Relaxed structures from a DFT study of these cases:
- a 2-atom Cu cluster on Si(100)-(2×1), with one H on each dimer atom
- a single Cu adatom on Si(100)-(2×1), with one H on each dimer atom
- a 3-atom Cu cluster on Si(100)-(2×1), with one H on each dimer atom
- a 4-atom Cu cluster on Si(100)-(2×1), with one H on each dimer atom
- a 5-atom Cu cluster on Si(100)-(2×1), with one H on each dimer atom
- a 6-atom Cu cluster on Si(100)-(2×1), with one H on each dimer atom

They can include metastable forms and reference structures, such as a clean host or a free molecule. Learned potentials proposed many of the starting structures, and made any amorphous part.

A slab (Cu2H24Si56), relaxed in rev-vdW-DF2 with the first 32 atoms held:
82
Lattice="10.8715 0 0 0 10.8715 0 0 0 28.8" pbc="T T F"
H 0.804 0.807 2.006
H 6.238 0.805 2
H 1.911 1.913 2.006
H 7.349 1.916 2
H 3.522 3.525 2.006
H 8.956 3.523 2
H 4.629 4.631 2.006
H 10.066 4.633 2
H 0.802 6.241 2
H 6.24 6.243 2.006
H 7.347 7.349 2.006
H 1.913 7.351 2
H 3.52 8.959 2
H 8.958 8.961 2.006
H 4.631 10.069 2
H 10.064 10.067 2.006
Si -0.001 0.001 2.928
Si 5.434 0.001 2.928
Si 2.716 2.719 2.928
Si 8.152 2.719 2.928
Si -0.001 5.437 2.928
Si 5.434 5.437 2.928
Si 2.716 8.155 2.928
Si 8.152 8.155 2.928
Si 4.076 1.36 4.287
Si 9.511 1.36 4.287
Si 1.358 4.078 4.287
Si 6.793 4.078 4.287
Si 4.076 6.796 4.287
Si 9.511 6.796 4.287
Si 1.358 9.514 4.287
Si 6.793 9.514 4.287
Si 5.45 2.709 5.648
Si 2.695 5.452 5.645
Si 0.009 8.14 5.637
Si 8.133 0.03 5.652
Si 10.855 2.732 5.663
Si 8.179 5.408 5.666
Si 5.414 8.174 5.655
Si 2.74 10.85 5.657
Si 4.066 4.073 6.944
Si 6.794 6.793 6.945
Si 9.507 9.513 6.936
Si 1.367 1.356 6.957
Si 6.796 1.383 7.085
Si 9.521 4.071 7.121
Si 1.333 6.787 7.056
Si 4.076 9.51 7.102
Si 2.712 2.726 8.291
Si 5.416 5.445 8.263
Si 8.142 8.165 8.266
Si 0.009 10.848 8.269
Si 5.452 0.024 8.481
Si 0.016 5.44 8.536
Si 2.685 8.12 8.461
Si 8.166 2.697 8.555
Si 4.021 1.421 9.747
Si 4.09 6.709 9.731
Si 1.285 9.528 9.741
Si 6.854 9.465 9.738
Si 9.6 1.238 9.791
Si 1.393 3.979 9.827
Si 6.649 4.18 9.811
Si 9.4 6.9 9.799
Cu 9.018 4.503 10.046
Si 5.809 7.743 10.945
Si 2.33 0.352 10.984
Si 0.619 2.032 10.975
Si 4.9 3.196 11.034
Si 3.203 4.921 11.008
Si 10.378 8.645 11.024
Si 8.649 10.335 11.01
Si 7.52 6.067 11.081
Cu 10.435 3.928 11.767
H 5.399 8.162 12.331
H 5.3 2.814 12.431
H 2.849 5.337 12.411
H 10.776 8.249 12.419
H 8.259 10.731 12.408
H 2.753 10.806 12.365
H 0.276 2.456 12.463
H 7.818 5.786 12.524

A slab (Cu3H24Si56, net moment 1 μB), relaxed in r2SCAN+rVV10 with the first 32 atoms held:
83
Lattice="10.8715 0 0 0 10.8715 0 0 0 28.8" pbc="T T F"
H 0.804 0.807 2.006
H 6.238 0.805 2
H 1.911 1.913 2.006
H 7.349 1.916 2
H 3.522 3.525 2.006
H 8.956 3.523 2
H 4.629 4.631 2.006
H 10.066 4.633 2
H 0.802 6.241 2
H 6.24 6.243 2.006
H 7.347 7.349 2.006
H 1.913 7.351 2
H 3.52 8.959 2
H 8.958 8.961 2.006
H 4.631 10.069 2
H 10.064 10.067 2.006
Si -0.001 0.001 2.928
Si 5.434 0.001 2.928
Si 2.716 2.719 2.928
Si 8.152 2.719 2.928
Si -0.001 5.437 2.928
Si 5.434 5.437 2.928
Si 2.716 8.155 2.928
Si 8.152 8.155 2.928
Si 4.076 1.36 4.287
Si 9.511 1.36 4.287
Si 1.358 4.078 4.287
Si 6.793 4.078 4.287
Si 4.076 6.796 4.287
Si 9.511 6.796 4.287
Si 1.358 9.514 4.287
Si 6.793 9.514 4.287
Si 8.139 0.017 5.632
Si 5.45 2.706 5.632
Si 10.846 2.739 5.646
Si 8.172 5.413 5.646
Si 5.415 8.173 5.649
Si 2.735 10.853 5.649
Si 2.696 5.462 5.651
Si 0.023 8.134 5.651
Si 1.349 1.354 6.93
Si 4.071 4.075 6.931
Si 6.787 6.787 6.931
Si 9.508 9.509 6.932
Si 6.8 1.367 7.022
Si 9.491 4.058 7.079
Si 1.364 6.802 7.091
Si 4.081 9.519 7.08
Si 10.858 0.001 8.261
Si 2.691 2.731 8.251
Si 5.434 5.424 8.261
Si 8.164 8.13 8.252
Si 5.469 0.035 8.436
Si 8.117 2.683 8.482
Si 10.86 5.427 8.461
Si 2.732 8.17 8.498
Si 9.525 1.271 9.742
Si 3.986 1.417 9.736
Si 1.398 4.013 9.721
Si 6.704 4.09 9.743
Si 4.122 6.697 9.741
Si 9.445 6.837 9.722
Si 6.849 9.423 9.74
Si 1.26 9.561 9.742
Cu 6.182 0.74 10.665
Si 2.079 0.559 10.909
Si 5.991 7.515 10.91
Si 0.401 2.267 10.95
Si 4.904 3.219 10.984
Si 3.172 4.928 10.957
Si 7.7 5.839 10.951
Si 10.361 8.612 10.958
Si 8.653 10.345 10.985
Cu 4.179 0.404 11.919
Cu 5.817 9.613 11.919
H 2.786 5.328 12.345
H 10.761 8.226 12.345
H 2.554 0.239 12.396
H 0.046 2.645 12.35
H 5.203 2.941 12.426
H 8.079 5.484 12.351
H 5.666 7.988 12.396
H 8.379 10.646 12.426

A slab (Cu3H24Si56, net moment 1 μB), relaxed in r2SCAN+rVV10 with the first 32 atoms held:
83
Lattice="10.8715 0 0 0 10.8715 0 0 0 28.8" pbc="T T F"
H 0.804 0.807 2.006
H 6.238 0.805 2
H 1.911 1.913 2.006
H 7.349 1.916 2
H 3.522 3.525 2.006
H 8.956 3.523 2
H 4.629 4.631 2.006
H 10.066 4.633 2
H 0.802 6.241 2
H 6.24 6.243 2.006
H 7.347 7.349 2.006
H 1.913 7.351 2
H 3.52 8.959 2
H 8.958 8.961 2.006
H 4.631 10.069 2
H 10.064 10.067 2.006
Si -0.001 0.001 2.928
Si 5.434 0.001 2.928
Si 2.716 2.719 2.928
Si 8.152 2.719 2.928
Si -0.001 5.437 2.928
Si 5.434 5.437 2.928
Si 2.716 8.155 2.928
Si 8.152 8.155 2.928
Si 4.076 1.36 4.287
Si 9.511 1.36 4.287
Si 1.358 4.078 4.287
Si 6.793 4.078 4.287
Si 4.076 6.796 4.287
Si 9.511 6.796 4.287
Si 1.358 9.514 4.287
Si 6.793 9.514 4.287
Si 8.135 0.011 5.629
Si 5.438 2.704 5.635
Si 10.853 2.739 5.645
Si 8.167 5.433 5.648
Si 5.417 8.182 5.648
Si 2.751 10.851 5.646
Si 2.693 5.457 5.652
Si 0.022 8.122 5.65
Si 1.376 1.367 6.92
Si 4.067 4.079 6.945
Si 6.798 6.817 6.945
Si 9.509 9.503 6.923
Si 6.775 1.344 7.018
Si 9.509 4.09 7.063
Si 1.363 6.792 7.096
Si 4.113 9.542 7.088
Si 0.045 10.834 8.21
Si 2.708 2.72 8.283
Si 5.423 5.46 8.252
Si 8.148 8.185 8.291
Si 8.109 2.702 8.392
Si 5.479 0.047 8.527
Si 10.859 5.424 8.496
Si 2.75 8.165 8.463
Si 9.593 1.3 9.616
Si 6.735 4.165 9.733
Si 4.155 6.751 9.734
Si 9.469 6.889 9.742
Si 1.332 9.578 9.708
Si 4.041 1.452 9.767
Si 1.418 4.021 9.777
Si 6.886 9.512 9.815
Cu 7.188 1.932 10.543
Si 0.527 2.144 10.911
Si 7.636 6.021 10.927
Si 2.26 0.476 10.952
Si 4.918 3.256 10.995
Si 3.209 4.984 10.962
Si 5.916 7.709 10.989
Si 10.448 8.647 10.953
Si 8.767 10.386 10.952
Cu 7.918 3.84 11.832
Cu 9.168 1.826 11.893
H 10.836 8.265 12.345
H 8.647 0.034 12.405
H 2.598 0.09 12.355
H 10.809 2.357 12.357
H 5.186 2.967 12.438
H 2.833 5.375 12.355
H 8.015 5.475 12.368
H 5.527 8.04 12.392

A slab (Cu3H24Si56, net moment 1 μB), relaxed in r2SCAN+rVV10 with the first 32 atoms held:
83
Lattice="10.8715 0 0 0 10.8715 0 0 0 28.8" pbc="T T F"
H 0.804 0.807 2.006
H 6.238 0.805 2
H 1.911 1.913 2.006
H 7.349 1.916 2
H 3.522 3.525 2.006
H 8.956 3.523 2
H 4.629 4.631 2.006
H 10.066 4.633 2
H 0.802 6.241 2
H 6.24 6.243 2.006
H 7.347 7.349 2.006
H 1.913 7.351 2
H 3.52 8.959 2
H 8.958 8.961 2.006
H 4.631 10.069 2
H 10.064 10.067 2.006
Si -0.001 0.001 2.928
Si 5.434 0.001 2.928
Si 2.716 2.719 2.928
Si 8.152 2.719 2.928
Si -0.001 5.437 2.928
Si 5.434 5.437 2.928
Si 2.716 8.155 2.928
Si 8.152 8.155 2.928
Si 4.076 1.36 4.287
Si 9.511 1.36 4.287
Si 1.358 4.078 4.287
Si 6.793 4.078 4.287
Si 4.076 6.796 4.287
Si 9.511 6.796 4.287
Si 1.358 9.514 4.287
Si 6.793 9.514 4.287
Si 8.146 0.017 5.633
Si 5.451 2.708 5.629
Si 10.839 2.74 5.645
Si 8.17 5.412 5.647
Si 2.694 5.467 5.65
Si 5.418 8.163 5.649
Si 2.735 10.853 5.646
Si 0.022 8.135 5.651
Si 1.343 1.353 6.923
Si 4.075 4.084 6.925
Si 6.788 6.778 6.941
Si 9.515 9.512 6.94
Si 6.809 1.373 7.018
Si 9.48 4.054 7.084
Si 1.356 6.802 7.094
Si 4.079 9.508 7.07
Si 2.676 2.75 8.222
Si 0 0 8.274
Si 5.438 5.41 8.281
Si 8.162 8.132 8.252
Si 5.476 0.024 8.406
Si 8.112 2.679 8.508
Si 10.844 5.429 8.461
Si 2.728 8.169 8.497
Si 3.991 1.42 9.652
Si 1.387 4.014 9.711
Si 4.119 6.699 9.74
Si 9.435 6.84 9.73
Si 6.85 9.425 9.737
Si 9.538 1.27 9.754
Si 6.7 4.08 9.792
Si 1.283 9.567 9.766
Cu 6.319 0.77 10.586
Si 2.148 0.572 10.908
Si 0.434 2.253 10.949
Si 5.964 7.548 10.92
Si 4.847 3.204 10.97
Si 3.15 4.936 10.952
Si 7.68 5.865 10.976
Si 10.368 8.611 10.96
Si 8.66 10.344 10.99
Cu 4.326 0.733 11.9
Cu 5.709 9.695 11.864
H 2.762 5.327 12.342
H 2.698 0.322 12.372
H 0.09 2.635 12.351
H 5.04 2.782 12.417
H 8.067 5.528 12.377
H 5.6 8.065 12.379
H 10.752 8.223 12.351
H 8.393 10.64 12.432

A slab (Cu3H24Si56, net moment 0.9 μB), relaxed in r2SCAN+rVV10 with the first 32 atoms held:
83
Lattice="10.8715 0 0 0 10.8715 0 0 0 28.8" pbc="T T F"
H 0.804 0.807 2.006
H 6.238 0.805 2
H 1.911 1.913 2.006
H 7.349 1.916 2
H 3.522 3.525 2.006
H 8.956 3.523 2
H 4.629 4.631 2.006
H 10.066 4.633 2
H 0.802 6.241 2
H 6.24 6.243 2.006
H 7.347 7.349 2.006
H 1.913 7.351 2
H 3.52 8.959 2
H 8.958 8.961 2.006
H 4.631 10.069 2
H 10.064 10.067 2.006
Si -0.001 0.001 2.928
Si 5.434 0.001 2.928
Si 2.716 2.719 2.928
Si 8.152 2.719 2.928
Si -0.001 5.437 2.928
Si 5.434 5.437 2.928
Si 2.716 8.155 2.928
Si 8.152 8.155 2.928
Si 4.076 1.36 4.287
Si 9.511 1.36 4.287
Si 1.358 4.078 4.287
Si 6.793 4.078 4.287
Si 4.076 6.796 4.287
Si 9.511 6.796 4.287
Si 1.358 9.514 4.287
Si 6.793 9.514 4.287
Si 8.132 0.022 5.644
Si 5.456 2.699 5.644
Si 10.855 2.734 5.628
Si 8.167 5.421 5.628
Si 2.697 5.458 5.644
Si 0.02 8.136 5.644
Si 5.412 8.176 5.649
Si 2.738 10.85 5.649
Si 1.36 1.367 6.93
Si 4.078 4.084 6.928
Si 6.8 6.798 6.93
Si 9.517 9.516 6.928
Si 9.507 4.074 7.023
Si 6.804 1.37 7.08
Si 1.362 6.8 7.08
Si 4.07 9.508 7.088
Si 10.87 0.009 8.241
Si 2.733 2.717 8.248
Si 5.442 5.437 8.241
Si 8.15 8.171 8.248
Si 10.845 5.412 8.416
Si 5.438 0.004 8.461
Si 8.182 2.749 8.463
Si 2.709 8.147 8.497
Si 9.6 1.332 9.718
Si 4.029 1.432 9.72
Si 6.765 4.166 9.718
Si 4.186 6.747 9.732
Si 6.865 9.467 9.72
Si 1.309 9.624 9.732
Si 1.468 4.029 9.758
Si 9.463 6.906 9.758
Cu 10.256 4.822 10.665
Si 2.247 0.521 10.946
Si 5.039 3.168 10.939
Si 3.39 4.883 10.898
Si 5.954 7.686 10.946
Si 10.316 8.828 10.898
Si 8.601 10.477 10.939
Si 0.516 2.211 10.966
Si 7.645 5.955 10.966
Cu 1.337 5.118 11.954
Cu 10.552 6.775 11.954
H 2.616 0.129 12.34
H 5.41 2.788 12.334
H 5.562 8.054 12.34
H 8.221 10.848 12.334
H 0.182 2.492 12.399
H 2.949 5.223 12.402
H 7.926 5.62 12.398
H 10.658 8.387 12.401

A slab (Cu3H24Si56, net moment 0.9 μB), relaxed in r2SCAN+rVV10 with the first 32 atoms held:
83
Lattice="10.8715 0 0 0 10.8715 0 0 0 28.8" pbc="T T F"
H 0.804 0.807 2.006
H 6.238 0.805 2
H 1.911 1.913 2.006
H 7.349 1.916 2
H 3.522 3.525 2.006
H 8.956 3.523 2
H 4.629 4.631 2.006
H 10.066 4.633 2
H 0.802 6.241 2
H 6.24 6.243 2.006
H 7.347 7.349 2.006
H 1.913 7.351 2
H 3.52 8.959 2
H 8.958 8.961 2.006
H 4.631 10.069 2
H 10.064 10.067 2.006
Si -0.001 0.001 2.928
Si 5.434 0.001 2.928
Si 2.716 2.719 2.928
Si 8.152 2.719 2.928
Si -0.001 5.437 2.928
Si 5.434 5.437 2.928
Si 2.716 8.155 2.928
Si 8.152 8.155 2.928
Si 4.076 1.36 4.287
Si 9.511 1.36 4.287
Si 1.358 4.078 4.287
Si 6.793 4.078 4.287
Si 4.076 6.796 4.287
Si 9.511 6.796 4.287
Si 1.358 9.514 4.287
Si 6.793 9.514 4.287
Si 8.139 0.017 5.628
Si 5.45 2.706 5.628
Si 10.849 2.739 5.644
Si 8.172 5.416 5.644
Si 2.696 5.46 5.648
Si 0.021 8.134 5.648
Si 5.414 8.172 5.643
Si 2.734 10.852 5.643
Si 1.353 1.355 6.928
Si 4.074 4.074 6.93
Si 6.788 6.792 6.928
Si 9.507 9.512 6.93
Si 6.8 1.366 7.023
Si 9.502 4.069 7.08
Si 1.362 6.8 7.088
Si 4.067 9.505 7.074
Si 10.863 0.003 8.242
Si 2.698 2.725 8.242
Si 5.436 5.429 8.242
Si 8.158 8.137 8.242
Si 5.456 0.022 8.401
Si 8.126 2.693 8.465
Si 10.867 5.434 8.464
Si 2.721 8.16 8.495
Si 9.546 1.276 9.721
Si 3.97 1.407 9.736
Si 1.408 4.005 9.72
Si 6.709 4.112 9.722
Si 4.126 6.686 9.731
Si 9.438 6.847 9.72
Si 6.839 9.407 9.738
Si 1.249 9.565 9.732
Cu 6.099 0.66 10.628
Si 2.06 0.551 10.893
Si 0.409 2.264 10.939
Si 3.194 4.912 10.94
Si 7.697 5.847 10.94
Si 5.983 7.497 10.893
Si 10.344 8.634 10.94
Si 4.921 3.219 10.96
Si 8.652 10.361 10.96
Cu 4.143 0.371 11.927
Cu 5.793 9.578 11.927
H 0.041 2.643 12.335
H 2.833 5.293 12.338
H 8.076 5.479 12.336
H 10.725 8.273 12.338
H 2.527 0.209 12.384
H 5.242 2.938 12.396
H 5.639 7.963 12.385
H 8.374 10.684 12.396

A slab (Cu3H24Si56, net moment 1 μB), relaxed in r2SCAN+rVV10 with the first 32 atoms held:
83
Lattice="10.8715 0 0 0 10.8715 0 0 0 28.8" pbc="T T F"
H 0.804 0.807 2.006
H 6.238 0.805 2
H 1.911 1.913 2.006
H 7.349 1.916 2
H 3.522 3.525 2.006
H 8.956 3.523 2
H 4.629 4.631 2.006
H 10.066 4.633 2
H 0.802 6.241 2
H 6.24 6.243 2.006
H 7.347 7.349 2.006
H 1.913 7.351 2
H 3.52 8.959 2
H 8.958 8.961 2.006
H 4.631 10.069 2
H 10.064 10.067 2.006
Si -0.001 0.001 2.928
Si 5.434 0.001 2.928
Si 2.716 2.719 2.928
Si 8.152 2.719 2.928
Si -0.001 5.437 2.928
Si 5.434 5.437 2.928
Si 2.716 8.155 2.928
Si 8.152 8.155 2.928
Si 4.076 1.36 4.287
Si 9.511 1.36 4.287
Si 1.358 4.078 4.287
Si 6.793 4.078 4.287
Si 4.076 6.796 4.287
Si 9.511 6.796 4.287
Si 1.358 9.514 4.287
Si 6.793 9.514 4.287
Si 8.138 0.023 5.645
Si 5.468 2.695 5.644
Si 10.845 2.742 5.641
Si 8.165 5.42 5.639
Si 2.697 5.452 5.63
Si 0.014 8.138 5.642
Si 5.415 8.176 5.65
Si 2.739 10.849 5.647
Si 1.356 1.365 6.925
Si 4.086 4.085 6.911
Si 6.806 6.807 6.938
Si 9.516 9.523 6.939
Si 1.347 6.774 7.05
Si 6.828 1.378 7.087
Si 9.505 4.085 7.067
Si 4.072 9.509 7.089
Si 2.755 2.701 8.226
Si 5.424 5.449 8.238
Si 0.008 0.013 8.259
Si 8.178 8.153 8.27
Si 5.464 0.009 8.455
Si 8.191 2.759 8.538
Si 10.86 5.428 8.472
Si 2.684 8.12 8.45
Si 4.041 1.413 9.711
Si 6.692 4.162 9.742
Si 4.099 6.71 9.715
Si 1.267 9.531 9.705
Si 6.865 9.457 9.72
Si 9.621 1.269 9.81
Si 1.478 3.888 9.792
Si 9.421 6.848 9.846
Cu 9.896 3.63 10.287
Cu 0.396 5.639 10.84
Si 2.333 0.345 10.919
Si 7.461 6.038 10.929
Si 5.804 7.748 10.945
Si 4.938 3.2 10.965
Si 3.234 4.923 10.992
Si 10.344 8.694 10.995
Si 8.619 10.385 10.994
Si 0.667 2.038 11.075
Cu 9.317 5.211 11.994
H 5.342 2.809 12.349
H 5.407 8.144 12.329
H 2.756 10.803 12.291
H 2.905 5.289 12.403
H 10.742 8.388 12.403
H 8.219 10.77 12.381
H 0.427 2.354 12.512
H 7.778 5.679 12.459

A slab (Cu3H24Si56, net moment 1 μB), relaxed in r2SCAN+rVV10 with the first 32 atoms held:
83
Lattice="10.8715 0 0 0 10.8715 0 0 0 28.8" pbc="T T F"
H 0.804 0.807 2.006
H 6.238 0.805 2
H 1.911 1.913 2.006
H 7.349 1.916 2
H 3.522 3.525 2.006
H 8.956 3.523 2
H 4.629 4.631 2.006
H 10.066 4.633 2
H 0.802 6.241 2
H 6.24 6.243 2.006
H 7.347 7.349 2.006
H 1.913 7.351 2
H 3.52 8.959 2
H 8.958 8.961 2.006
H 4.631 10.069 2
H 10.064 10.067 2.006
Si -0.001 0.001 2.928
Si 5.434 0.001 2.928
Si 2.716 2.719 2.928
Si 8.152 2.719 2.928
Si -0.001 5.437 2.928
Si 5.434 5.437 2.928
Si 2.716 8.155 2.928
Si 8.152 8.155 2.928
Si 4.076 1.36 4.287
Si 9.511 1.36 4.287
Si 1.358 4.078 4.287
Si 6.793 4.078 4.287
Si 4.076 6.796 4.287
Si 9.511 6.796 4.287
Si 1.358 9.514 4.287
Si 6.793 9.514 4.287
Si 8.112 0.028 5.647
Si 5.45 2.703 5.647
Si 10.847 2.752 5.64
Si 2.699 5.447 5.639
Si 8.176 5.415 5.649
Si 0.014 8.138 5.628
Si 5.431 8.169 5.646
Si 2.747 10.846 5.644
Si 1.373 1.379 6.902
Si 4.08 4.083 6.941
Si 6.815 6.801 6.947
Si 9.511 9.52 6.905
Si 1.339 6.782 7.04
Si 6.766 1.361 7.095
Si 9.509 4.082 7.091
Si 4.094 9.504 7.075
Si 10.842 0.056 8.186
Si 2.724 2.706 8.253
Si 5.444 5.446 8.26
Si 8.208 8.149 8.261
Si 2.699 8.143 8.426
Si 8.13 2.725 8.475
Si 0.013 5.443 8.482
Si 5.411 10.859 8.542
Si 1.285 9.663 9.613
Si 9.582 1.313 9.701
Si 1.441 4.007 9.713
Si 6.717 4.151 9.741
Si 4.107 6.734 9.732
Si 6.931 9.464 9.727
Si 3.935 1.448 9.82
Si 9.484 6.864 9.782
Cu 3.65 9.947 10.109
Si 0.475 2.249 10.926
Si 6.025 7.652 10.887
Si 10.435 8.719 10.916
Si 4.945 3.224 10.983
Si 3.226 4.91 10.957
Si 7.687 5.907 10.976
Si 8.711 10.395 10.951
Si 2.143 0.547 11.225
Cu 3.933 8.086 11.752
Cu 1.86 9.262 11.964
H 0.019 2.685 12.281
H 0.15 8.533 12.339
H 8.338 10.762 12.349
H 5.329 2.875 12.383
H 2.83 5.257 12.352
H 8.029 5.535 12.38
H 5.552 7.989 12.359
H 2.61 7.998 12.666

A slab (Cu3H24Si56, net moment 1 μB), relaxed in r2SCAN+rVV10 with the first 32 atoms held:
83
Lattice="10.8715 0 0 0 10.8715 0 0 0 28.8" pbc="T T F"
H 0.804 0.807 2.006
H 6.238 0.805 2
H 1.911 1.913 2.006
H 7.349 1.916 2
H 3.522 3.525 2.006
H 8.956 3.523 2
H 4.629 4.631 2.006
H 10.066 4.633 2
H 0.802 6.241 2
H 6.24 6.243 2.006
H 7.347 7.349 2.006
H 1.913 7.351 2
H 3.52 8.959 2
H 8.958 8.961 2.006
H 4.631 10.069 2
H 10.064 10.067 2.006
Si -0.001 0.001 2.928
Si 5.434 0.001 2.928
Si 2.716 2.719 2.928
Si 8.152 2.719 2.928
Si -0.001 5.437 2.928
Si 5.434 5.437 2.928
Si 2.716 8.155 2.928
Si 8.152 8.155 2.928
Si 4.076 1.36 4.287
Si 9.511 1.36 4.287
Si 1.358 4.078 4.287
Si 6.793 4.078 4.287
Si 4.076 6.796 4.287
Si 9.511 6.796 4.287
Si 1.358 9.514 4.287
Si 6.793 9.514 4.287
Si 8.127 0.028 5.649
Si 5.453 2.699 5.649
Si 10.854 2.74 5.649
Si 8.18 5.415 5.647
Si 2.698 5.456 5.637
Si 0.016 8.139 5.631
Si 5.408 8.173 5.643
Si 2.735 10.849 5.647
Si 1.356 1.355 6.932
Si 4.067 4.074 6.93
Si 6.79 6.79 6.917
Si 9.516 9.519 6.92
Si 1.356 6.804 7.041
Si 6.785 1.36 7.089
Si 9.522 4.08 7.088
Si 4.048 9.485 7.078
Si 5.435 5.43 8.24
Si 8.123 8.185 8.227
Si 2.706 2.718 8.26
Si 0.007 10.858 8.253
Si 8.164 2.727 8.476
Si 0.015 5.477 8.465
Si 2.676 8.127 8.498
Si 5.405 10.85 8.462
Si 9.551 1.262 9.708
Si 3.984 1.389 9.715
Si 6.724 4.133 9.717
Si 4.128 6.712 9.723
Si 6.82 9.439 9.725
Si 1.429 4.037 9.801
Si 9.288 6.86 9.763
Si 1.251 9.539 9.767
Cu 0.404 6.314 10.674
Si 0.501 2.135 10.905
Si 5.008 3.114 10.928
Si 3.353 4.854 10.934
Si 8.599 10.373 10.932
Si 2.222 0.439 10.97
Si 7.541 5.931 10.998
Si 5.869 7.662 10.957
Si 10.323 8.657 11.008
Cu 0.11 4.278 11.861
H 0.048 2.624 12.348
H 5.397 2.745 12.322
H 5.459 8.066 12.335
H 8.22 10.782 12.319
H 2.602 0.095 12.372
H 7.958 5.572 12.385
Cu 1.834 5.835 12.373
H 3.312 5.16 12.531
H 10.585 8.484 12.466

A slab (Cu3H24Si56, net moment 1 μB), relaxed in r2SCAN+rVV10 with the first 32 atoms held:
83
Lattice="10.8715 0 0 0 10.8715 0 0 0 28.8" pbc="T T F"
H 0.804 0.807 2.006
H 6.238 0.805 2
H 1.911 1.913 2.006
H 7.349 1.916 2
H 3.522 3.525 2.006
H 8.956 3.523 2
H 4.629 4.631 2.006
H 10.066 4.633 2
H 0.802 6.241 2
H 6.24 6.243 2.006
H 7.347 7.349 2.006
H 1.913 7.351 2
H 3.52 8.959 2
H 8.958 8.961 2.006
H 4.631 10.069 2
H 10.064 10.067 2.006
Si -0.001 0.001 2.928
Si 5.434 0.001 2.928
Si 2.716 2.719 2.928
Si 8.152 2.719 2.928
Si -0.001 5.437 2.928
Si 5.434 5.437 2.928
Si 2.716 8.155 2.928
Si 8.152 8.155 2.928
Si 4.076 1.36 4.287
Si 9.511 1.36 4.287
Si 1.358 4.078 4.287
Si 6.793 4.078 4.287
Si 4.076 6.796 4.287
Si 9.511 6.796 4.287
Si 1.358 9.514 4.287
Si 6.793 9.514 4.287
Si 8.126 0.028 5.646
Si 5.451 2.699 5.646
Si 10.854 2.74 5.647
Si 8.183 5.412 5.644
Si 2.695 5.458 5.638
Si 0.017 8.136 5.63
Si 5.409 8.174 5.639
Si 2.737 10.851 5.644
Si 1.358 1.357 6.93
Si 4.064 4.074 6.929
Si 6.792 6.789 6.91
Si 9.518 9.519 6.916
Si 6.784 1.36 7.086
Si 9.523 4.077 7.091
Si 1.351 6.802 7.052
Si 4.058 9.494 7.078
Si 5.441 5.427 8.224
Si 8.119 8.186 8.214
Si 0.01 10.859 8.238
Si 2.701 2.72 8.259
Si 8.16 2.722 8.47
Si 0.009 5.473 8.467
Si 2.684 8.134 8.486
Si 5.411 10.856 8.465
Si 9.552 1.249 9.697
Si 3.983 1.398 9.717
Si 6.719 4.136 9.708
Si 4.144 6.714 9.702
Si 9.269 6.862 9.748
Si 6.825 9.434 9.726
Si 1.431 4.033 9.806
Si 1.256 9.553 9.753
Cu 0.337 6.263 10.71
Si 0.497 2.112 10.887
Si 5.005 3.127 10.921
Si 3.367 4.866 10.917
Si 5.871 7.66 10.948
Si 8.62 10.353 10.92
Si 2.223 0.445 10.963
Si 7.527 5.928 10.985
Si 10.342 8.649 10.992
Cu 0.168 4.213 11.896
H 0.029 2.575 12.343
H 5.393 2.768 12.318
H 5.447 8.062 12.324
H 8.258 10.755 12.313
H 2.596 0.093 12.365
H 7.951 5.568 12.37
Cu 1.833 5.804 12.37
H 3.346 5.228 12.506
H 10.612 8.488 12.45

A slab (Cu3H24Si56, net moment 1 μB), relaxed in r2SCAN+rVV10 with the first 32 atoms held:
83
Lattice="10.8715 0 0 0 10.8715 0 0 0 28.8" pbc="T T F"
H 0.804 0.807 2.006
H 6.238 0.805 2
H 1.911 1.913 2.006
H 7.349 1.916 2
H 3.522 3.525 2.006
H 8.956 3.523 2
H 4.629 4.631 2.006
H 10.066 4.633 2
H 0.802 6.241 2
H 6.24 6.243 2.006
H 7.347 7.349 2.006
H 1.913 7.351 2
H 3.52 8.959 2
H 8.958 8.961 2.006
H 4.631 10.069 2
H 10.064 10.067 2.006
Si -0.001 0.001 2.928
Si 5.434 0.001 2.928
Si 2.716 2.719 2.928
Si 8.152 2.719 2.928
Si -0.001 5.437 2.928
Si 5.434 5.437 2.928
Si 2.716 8.155 2.928
Si 8.152 8.155 2.928
Si 4.076 1.36 4.287
Si 9.511 1.36 4.287
Si 1.358 4.078 4.287
Si 6.793 4.078 4.287
Si 4.076 6.796 4.287
Si 9.511 6.796 4.287
Si 1.358 9.514 4.287
Si 6.793 9.514 4.287
Si 8.131 0.021 5.649
Si 5.454 2.699 5.647
Si 10.852 2.734 5.636
Si 8.169 5.418 5.639
Si 2.7 5.456 5.639
Si 0.016 8.14 5.636
Si 5.416 8.175 5.647
Si 2.738 10.853 5.649
Si 1.36 1.368 6.932
Si 4.07 4.076 6.93
Si 6.799 6.798 6.931
Si 9.509 9.506 6.932
Si 6.792 1.361 7.083
Si 9.512 4.071 7.051
Si 1.357 6.803 7.051
Si 4.077 9.513 7.083
Si 10.87 0.001 8.237
Si 5.435 5.437 8.234
Si 2.707 2.728 8.264
Si 8.163 8.146 8.264
Si 10.87 5.437 8.414
Si 5.434 0.001 8.481
Si 8.153 2.731 8.473
Si 2.716 8.143 8.473
Si 9.565 1.274 9.719
Si 4.012 1.442 9.729
Si 1.408 4.07 9.741
Si 6.717 4.156 9.723
Si 4.152 6.718 9.723
Si 9.461 6.803 9.741
Si 6.857 9.432 9.73
Si 1.304 9.6 9.718
Si 0.513 2.159 10.889
Si 4.945 3.225 10.945
Si 5.924 7.649 10.945
Si 10.356 8.715 10.889
Si 2.237 0.498 10.955
Si 3.255 4.931 10.959
Si 7.615 5.943 10.959
Si 8.632 10.376 10.955
Cu 0.377 4.312 11.867
Cu 10.493 6.564 11.868
H 0.155 2.646 12.347
H 5.326 2.843 12.338
H 5.543 8.031 12.338
H 10.714 8.228 12.348
H 2.588 0.132 12.358
H 2.929 5.303 12.371
H 7.94 5.571 12.371
H 8.281 10.742 12.358
Cu 0 5.438 13.853
